Relaxed point defects in AgCuSiS3 (Cc)

Each is one defect in a periodic cell, named by the atoms that it adds and removes. Nearby atoms may have rearranged, and its site needn't be the most stable one. Unless it was free, the lattice is the bulk crystal's, which may come from another functional.

P in place of one S atom (Ag12Cu12PS35Si12, charge -1), relaxed in r2SCAN:
72
Lattice="11.2904 0 0.0324 5.6452 -9.9831 0.0162 0.0291 0 -12.3175" pbc="T T T"
Cu 15.249 -7.651 -12.252
Cu 9.603 -4.343 -12.197
Cu 3.941 -1.013 -12.232
S 11.172 -7.624 -10.191
S 5.514 -4.281 -10.206
S 11.149 -0.936 -10.216
S 15.362 -7.743 -10.017
S 9.671 -4.458 -9.952
S 4.045 -1.125 -9.983
S 7.557 -8.115 -9.925
S 13.18 -4.76 -9.795
S 7.558 -1.437 -9.823
Si 11.328 -5.599 -9.354
Si 5.7 -2.259 -9.37
Si 5.699 -8.896 -9.302
Cu 9.574 -8.965 -9.177
Ag 13.294 -8.961 -9.186
Cu 3.953 -5.652 -9.171
Ag 7.564 -5.726 -9.175
Ag 1.882 -2.287 -9.224
Cu 9.633 -2.316 -9.158
P 5.481 -8.965 -7.102
S 11.106 -5.734 -7.125
S 5.518 -2.383 -7.138
S 9.639 -8.868 -6.911
S 4.008 -5.521 -6.906
S 9.701 -2.24 -6.896
S 13.171 -8.529 -6.688
S 7.543 -5.231 -6.693
S 1.9 -1.954 -6.719
Si 11.286 -7.75 -6.283
Si 5.669 -4.405 -6.298
Si 11.334 -1.013 -6.315
Ag 7.376 -7.744 -6.204
Ag 7.55 -1.018 -6.212
Ag 13.077 -4.389 -6.136
Cu 3.912 -1.019 -6.12
Cu 15.245 -7.686 -6.049
Cu 9.585 -4.341 -6.049
S 5.491 -4.272 -4.056
S 11.125 -7.614 -4.037
S 11.153 -0.956 -4.04
S 4.032 -1.11 -3.854
S 15.316 -7.755 -3.779
S 9.672 -4.447 -3.799
S 7.528 -8.084 -3.651
S 7.534 -1.446 -3.681
S 13.171 -4.779 -3.629
Si 5.67 -8.929 -3.225
Si 11.313 -5.602 -3.19
Si 5.674 -2.253 -3.222
Ag 13.194 -8.981 -3.068
Ag 7.534 -5.644 -3.068
Ag 1.896 -2.311 -3.1
Cu 9.576 -8.977 -3.009
Cu 3.954 -5.63 -3.013
Cu 9.603 -2.309 -3.013
S 5.461 -9.059 -0.995
S 11.114 -5.719 -0.953
S 5.479 -2.369 -0.982
S 4.006 -5.507 -0.758
S 9.658 -8.871 -0.745
S 9.657 -2.225 -0.748
S 13.167 -8.536 -0.568
S 7.523 -5.187 -0.571
S 1.877 -1.884 -0.596
Ag 7.437 -7.659 -0.081
Si 11.298 -7.734 -0.108
Si 5.654 -4.38 -0.121
Si 11.294 -1.077 -0.101
Ag 13.097 -4.334 0.021
Ag 7.483 -1.008 -0.01

P in place of one S atom (Ag12Cu12PS35Si12, charge +1), loosely relaxed in r2SCAN:
72
Lattice="11.2904 0 0.0324 5.6452 -9.9831 0.0162 0.0291 0 -12.3175" pbc="T T T"
Cu 15.232 -7.667 -12.262
Ag 13.133 -4.366 -12.278
Cu 3.952 -1.013 -12.251
Ag 7.505 -7.636 -12.249
Cu 9.584 -4.287 -12.18
S 11.198 -0.955 -10.277
S 11.104 -7.574 -10.185
S 5.462 -4.272 -10.233
S 15.323 -7.782 -10.018
S 4.048 -1.104 -9.996
S 9.685 -4.363 -9.914
S 13.179 -4.765 -9.766
S 7.539 -1.414 -9.84
S 7.562 -8.123 -9.738
Ag 7.559 -5.647 -9.486
Si 5.675 -8.937 -9.417
Si 5.689 -2.26 -9.394
Si 11.313 -5.566 -9.34
Ag 1.914 -2.295 -9.273
Ag 13.171 -8.932 -9.219
Cu 3.945 -5.685 -9.187
Cu 9.602 -2.244 -9.176
Cu 9.652 -8.996 -9.112
P 16.479 -9.223 -7.153
S 5.514 -2.39 -7.157
S 11.097 -5.699 -7.086
S 9.773 -1.276 -7.129
S 7.417 -5.22 -6.95
S 9.638 -8.859 -6.858
S 3.97 -5.534 -6.922
S 13.16 -8.475 -6.711
S 2.023 -2.011 -6.73
Si 5.609 -4.398 -6.294
Si 11.285 -7.713 -6.23
Ag 7.439 -7.594 -6.169
Cu 15.31 -7.687 -6.105
Ag 13.085 -4.438 -6.086
Cu 4.009 -1.013 -6.079
Si 11.648 -0.982 -6.087
Ag 7.336 -0.938 -6.13
Cu 9.312 -4.984 -5.905
S 5.517 -4.307 -4.069
S 11.138 -7.636 -3.997
S 11.235 -1.017 -3.942
S 15.322 -7.813 -3.821
S 9.675 -4.464 -3.809
S 4.069 -1.109 -3.827
S 7.535 -8.136 -3.713
S 7.561 -1.466 -3.696
S 13.193 -4.827 -3.614
Si 5.681 -8.93 -3.192
Si 11.326 -5.618 -3.162
Si 5.7 -2.278 -3.221
Ag 7.548 -5.705 -3.054
Cu 9.57 -8.974 -2.965
Ag 13.201 -9.009 -3.029
Cu 3.994 -5.692 -3.027
Ag 2.034 -2.4 -3.048
Cu 9.586 -2.337 -3.026
S 5.509 -9.032 -0.983
S 5.49 -2.381 -0.997
S 11.096 -5.699 -0.936
S 4.007 -5.529 -0.775
S 9.663 -2.199 -0.774
S 9.626 -8.857 -0.71
S 7.531 -5.197 -0.566
S 1.902 -1.917 -0.589
S 13.143 -8.535 -0.547
Si 11.328 -1.083 -0.159
Si 11.277 -7.716 -0.103
Si 5.648 -4.392 -0.143
Ag 7.48 -1.014 -0.042

P in place of one S atom (Ag12Cu12PS35Si12, atomic moments summing to 0.8 μB), relaxed in r2SCAN:
72
Lattice="11.2904 0 0.0324 5.6452 -9.9831 0.0162 0.0291 0 -12.3175" pbc="T T T"
Cu 15.261 -7.643 -12.24
Cu 9.595 -4.339 -12.205
Cu 3.941 -1.008 -12.236
S 11.167 -7.617 -10.203
S 5.519 -4.282 -10.216
S 11.148 -0.948 -10.224
S 15.348 -7.75 -10
S 9.671 -4.46 -9.962
S 4.045 -1.121 -9.987
S 7.555 -8.112 -9.889
S 13.181 -4.761 -9.813
S 7.557 -1.45 -9.827
Si 11.328 -5.599 -9.363
Si 5.696 -2.264 -9.378
Si 5.691 -8.914 -9.337
Cu 9.582 -8.972 -9.171
Ag 13.258 -8.978 -9.234
Ag 7.56 -5.707 -9.183
Cu 3.937 -5.645 -9.187
Ag 1.889 -2.307 -9.228
Cu 9.623 -2.33 -9.157
P 5.512 -8.962 -7.103
S 11.119 -5.722 -7.129
S 5.509 -2.371 -7.142
S 9.654 -8.858 -6.908
S 4.006 -5.493 -6.927
S 9.684 -2.224 -6.902
S 13.181 -8.54 -6.731
S 7.543 -5.201 -6.704
S 1.896 -1.901 -6.737
Si 11.309 -7.728 -6.277
Si 5.668 -4.379 -6.289
Si 11.315 -1.029 -6.283
Ag 7.394 -7.695 -6.225
Ag 7.517 -1.016 -6.184
Cu 15.255 -7.666 -6.085
Ag 13.086 -4.337 -6.149
Cu 3.924 -1.008 -6.11
Cu 9.593 -4.325 -6.037
S 5.486 -4.273 -4.056
S 11.136 -7.619 -4.042
S 11.142 -0.965 -4.029
S 15.313 -7.766 -3.799
S 9.668 -4.451 -3.794
S 4.025 -1.11 -3.848
S 7.519 -8.089 -3.678
S 13.166 -4.773 -3.652
S 7.524 -1.442 -3.675
Si 5.669 -8.934 -3.222
Si 11.314 -5.604 -3.193
Si 5.667 -2.255 -3.214
Ag 7.525 -5.649 -3.065
Ag 1.897 -2.318 -3.094
Cu 9.566 -8.971 -3.01
Ag 13.193 -8.982 -3.048
Cu 3.929 -5.642 -3.027
Cu 9.577 -2.317 -3.009
S 5.469 -9.055 -0.997
S 11.113 -5.721 -0.963
S 5.476 -2.374 -0.98
S 9.651 -8.868 -0.75
S 4.003 -5.512 -0.769
S 9.651 -2.223 -0.749
S 13.171 -8.54 -0.555
S 7.524 -5.202 -0.572
S 1.88 -1.888 -0.598
Ag 7.445 -7.667 -0.053
Si 11.299 -7.734 -0.119
Si 5.656 -4.389 -0.132
Si 11.296 -1.084 -0.116
Ag 13.092 -4.338 0.002
Ag 7.475 -1.014 -0.013

P in place of one S atom (Ag12Cu12PS35Si12, charge +3), loosely relaxed in r2SCAN:
72
Lattice="11.2904 0 0.0324 5.6452 -9.9831 0.0162 0.0291 0 -12.3175" pbc="T T T"
Cu 9.609 -4.31 -12.26
Cu 3.942 -1.001 -12.261
S 11.205 -7.569 -10.224
P 4.399 -7.458 -10.191
S 5.478 -4.233 -10.22
S 11.171 -1.069 -10.179
S 6.632 -7.637 -10.063
S 9.701 -4.45 -10.013
S 4.042 -1.081 -10.009
S 13.179 -4.704 -9.844
S 7.579 -1.465 -9.848
Si 5.692 -2.238 -9.372
Si 11.344 -5.561 -9.343
Si 5.366 -9.162 -9.232
Ag 7.574 -5.428 -9.166
Ag 1.974 -2.306 -9.169
Cu 10.122 -9.107 -9.05
Ag 12.971 -9.1 -9.095
Cu 3.831 -5.592 -9.112
Cu 9.602 -2.373 -9.103
S 5.5 -9.097 -7.072
S 11.141 -5.716 -7.131
S 5.494 -2.381 -7.143
S 9.679 -8.876 -6.904
S 4.018 -5.531 -6.892
S 9.644 -2.222 -6.866
S 13.227 -8.505 -6.716
S 7.557 -5.225 -6.701
S 1.913 -1.919 -6.703
Si 11.33 -7.72 -6.272
Si 5.687 -4.389 -6.278
Ag 7.5 -7.67 -6.206
Si 11.319 -1.148 -6.209
Ag 7.453 -0.982 -6.175
Ag 13.089 -4.361 -6.103
Cu 15.274 -7.647 -6.022
Cu 9.605 -4.334 -6.028
Cu 3.941 -1.014 -6.049
S 5.517 -4.325 -4.055
S 11.142 -7.638 -4.045
S 11.149 -1.01 -3.996
S 15.317 -7.83 -3.795
S 9.653 -4.498 -3.802
S 4.026 -1.167 -3.82
S 7.55 -8.15 -3.709
S 7.553 -1.496 -3.7
S 13.203 -4.814 -3.641
Si 5.691 -8.962 -3.219
Si 11.331 -5.62 -3.206
Si 5.692 -2.301 -3.23
Ag 13.162 -9.04 -3.101
Cu 9.604 -9.031 -3.022
Cu 3.967 -5.719 -3.025
Ag 7.542 -5.746 -3.008
Ag 1.919 -2.388 -3.043
Cu 9.576 -2.378 -2.988
S 5.482 -9.029 -0.98
S 11.129 -5.724 -0.976
S 5.479 -2.373 -0.997
S 9.671 -8.872 -0.757
S 4 -5.472 -0.792
S 9.641 -2.194 -0.752
S 13.166 -8.586 -0.595
S 7.531 -5.187 -0.554
S 1.878 -1.874 -0.576
Ag 7.577 -7.665 -0.166
Si 11.313 -7.719 -0.135
Si 5.661 -4.358 -0.137
Si 11.295 -1.065 -0.145
Cu 15.079 -7.603 0.026
Ag 13.073 -4.33 -0.038
Ag 7.437 -1.039 -0.027

P in place of one S atom (Ag12Cu12PS35Si12, charge +2, atomic moments summing to 0.8 μB), relaxed in r2SCAN:
72
Lattice="11.2904 0 0.0324 5.6452 -9.9831 0.0162 0.0291 0 -12.3175" pbc="T T T"
Cu 15.1 -7.651 -12.26
Cu 9.591 -4.344 -12.254
Cu 3.937 -1.012 -12.266
S 11.243 -7.563 -10.227
P 4.358 -7.473 -10.16
S 5.471 -4.227 -10.221
S 11.162 -1.082 -10.176
S 6.611 -7.66 -10.059
S 9.677 -4.47 -10.005
S 4.053 -1.067 -10.012
S 13.16 -4.672 -9.84
S 7.579 -1.463 -9.844
Si 5.692 -2.233 -9.37
Si 11.338 -5.554 -9.342
Si 5.35 -9.178 -9.22
Ag 7.552 -5.462 -9.168
Ag 1.979 -2.269 -9.163
Cu 10.166 -9.098 -9.058
Ag 13.057 -9.059 -9.134
Cu 3.818 -5.575 -9.119
Cu 9.598 -2.382 -9.109
S 5.507 -9.098 -7.064
S 11.148 -5.703 -7.127
S 5.498 -2.38 -7.141
S 9.698 -8.876 -6.913
S 4.029 -5.543 -6.89
S 9.654 -2.231 -6.862
S 13.233 -8.507 -6.724
S 7.561 -5.224 -6.7
S 1.915 -1.904 -6.691
Si 11.339 -7.712 -6.278
Si 5.69 -4.393 -6.283
Ag 7.515 -7.673 -6.205
Si 11.318 -1.15 -6.199
Ag 7.469 -0.985 -6.162
Ag 13.113 -4.354 -6.12
Cu 15.283 -7.66 -6.018
Cu 9.607 -4.347 -6.024
Cu 3.959 -1.012 -6.046
S 11.152 -7.634 -4.055
S 5.515 -4.304 -4.062
S 11.139 -1.011 -3.99
S 15.323 -7.804 -3.786
S 9.661 -4.492 -3.792
S 4.029 -1.131 -3.809
S 7.533 -8.139 -3.706
S 7.545 -1.485 -3.679
S 13.195 -4.799 -3.645
Si 5.681 -8.957 -3.223
Si 11.332 -5.615 -3.21
Si 5.68 -2.28 -3.225
Ag 13.188 -9.019 -3.119
Ag 1.93 -2.363 -3.058
Cu 9.589 -8.983 -3.019
Cu 3.965 -5.677 -3.039
Ag 7.543 -5.719 -3.034
Cu 9.576 -2.372 -2.995
S 5.467 -9.048 -0.988
S 11.126 -5.726 -0.978
S 5.461 -2.388 -0.994
S 3.996 -5.512 -0.789
S 9.664 -8.874 -0.749
S 9.64 -2.224 -0.748
S 13.149 -8.61 -0.597
S 7.513 -5.203 -0.557
S 1.871 -1.88 -0.571
Ag 7.561 -7.679 -0.159
Si 11.308 -7.722 -0.145
Si 5.646 -4.379 -0.144
Si 11.283 -1.086 -0.148
Ag 13.089 -4.346 -0.049
Ag 7.443 -1.075 -0.032
